Relaxed structures: MoS2 on Bi2Te2Se

In the stack, the two sheets are strained by up to about 3% to share a cell.

The stack (Bi8Mo7S14Se4Te8), relaxed in r2SCAN+rVV10:
41
Lattice="8.4872 0 0 -4.2436 7.3502 0 0 0 27.8651" pbc="T T F"
Te 0 0 6.978
Te 4.243 0 6.978
Te -2.122 3.675 6.978
Te 2.122 3.675 6.978
Bi -0.001 2.45 8.756
Bi 4.243 2.45 8.755
Bi -2.122 6.126 8.756
Bi 2.122 6.125 8.757
Se 2.121 1.223 10.625
Se 6.368 1.225 10.625
Se 0 4.9 10.624
Se 4.241 4.902 10.625
Bi 4.244 0 12.487
Bi 8.485 0 12.487
Bi -2.121 3.673 12.486
Bi 2.122 3.677 12.49
Te -0.009 2.456 14.269
Te 4.245 2.451 14.275
Te -2.112 6.126 14.261
Te 2.119 6.117 14.271
S 3.945 0.865 17.76
S 0.924 1.915 17.77
S 6.373 2.973 17.756
S 3.34 4.023 17.758
S 0.308 5.07 17.754
S -2.727 6.121 17.778
S 2.74 7.175 17.766
Mo 0.31 0.171 19.319
Mo 5.765 1.221 19.306
Mo 2.738 2.27 19.309
Mo -0.295 3.32 19.305
Mo 5.158 4.369 19.31
Mo 2.127 5.421 19.306
Mo -0.902 6.468 19.31
S 3.948 0.87 20.854
S 0.918 1.923 20.858
S 6.374 2.97 20.852
S 3.34 4.021 20.854
S 0.31 5.068 20.853
S -2.72 6.118 20.861
S 2.731 7.171 20.856
